Relaxed crystal structures

CsHgBr3 (R-3c), relaxed in r2SCAN+rVV10:
{"group": "R-3c", "cell": {"a": 7.85, "c": 19.207}, "sites": [["Cs", "6a", 0, 0, 0.25], ["Hg", "6b", 0, 0, 0], ["Br", "18e", 0.4908, 0, 0.25]]}

AgAuBr3 (C2/m), relaxed in r2SCAN+rVV10:
{"group": "C2/m", "cell": {"a": 7.362, "b": 11.009, "c": 7.407, "beta": 101.75}, "sites": [["Ag", "4g", 0, 0.1329, 0], ["Au", "2b", 0, 0.5, 0], ["Au", "2c", 0, 0, 0.5], ["Br", "4i", 0.2104, 0, 0.2875], ["Br", "8j", 0.1734, 0.3415, 0.1973]]}

HgAuBr3 (Cm), relaxed in r2SCAN+rVV10:
{"group": "Im", "cell": {"a": 11.793, "b": 6.217, "c": 4.197, "beta": 107.2}, "sites": [["Hg", "2a", 0, 0, 0], ["Au", "2a", 0.3639, 0, 0.2479], ["Br", "2a", 0.8464, 0, 0.2992], ["Br", "2a", 0.1802, 0, 0.7879], ["Br", "2a", 0.55, 0, 0.6816]]}

AgHgBr3 (Cm), relaxed in r2SCAN+rVV10:
{"group": "Cm", "cell": {"a": 12.244, "b": 5.846, "c": 4.031, "beta": 106.12}, "sites": [["Ag", "2a", 0, 0, 0], ["Hg", "2a", 0.3396, 0, 0.3449], ["Br", "2a", 0.1723, 0, 0.6429], ["Br", "2a", 0.5052, 0, 0.0427], ["Br", "2a", 0.8396, 0, 0.368]]}

AgHgBr3 (Pmn21), relaxed in r2SCAN+rVV10:
{"group": "Pmn2_1", "cell": {"a": 5.936, "b": 4.082, "c": 11.614}, "sites": [["Ag", "2a", 0, 0.2322, 0], ["Hg", "2a", 0, 0.2742, 0.3501], ["Br", "2a", 0, 0.6679, 0.1777], ["Br", "2a", 0, 0.7514, 0.8431], ["Br", "2a", 0, 0.8579, 0.5159]]}

AgSnBr3 (Cm), relaxed in r2SCAN+rVV10:
{"group": "Cm", "cell": {"a": 13.17, "b": 4.172, "c": 5.997, "beta": 113.87}, "sites": [["Ag", "2a", 0, 0, 0], ["Sn", "2a", 0.3341, 0, 0.3785], ["Br", "2a", 0.0067, 0, 0.5296], ["Br", "2a", 0.3433, 0, 0.9265], ["Br", "2a", 0.6589, 0, 0.1734]]}

AgGeBr3 (P1), relaxed in r2SCAN+rVV10:
{"group": "P1", "cell": {"a": 4.158, "b": 5.814, "c": 6.828, "alpha": 64.39, "beta": 72.91, "gamma": 90.06}, "sites": [["Ge", "1a", 0.045, 0.062, 0.96], ["Ag", "1a", 0.6682, 0.7421, 0.6365], ["Br", "1a", 0.611, 0.225, 0.6246], ["Br", "1a", 0.2909, 0.8764, 0.2966], ["Br", "1a", 0.0191, 0.5003, -0.0392]]}

CsAuBr3 (C2/m), relaxed in r2SCAN+rVV10:
{"group": "C2/m", "cell": {"a": 12.389, "b": 7.217, "c": 7.654, "beta": 88.46}, "sites": [["Cs", "4i", 0.6367, 0, 0.2779], ["Au", "2a", 0, 0, 0], ["Au", "2c", 0, 0, 0.5], ["Br", "8j", 0.887, 0.2414, 0.139], ["Br", "4i", 0.1769, 0, 0.358]]}
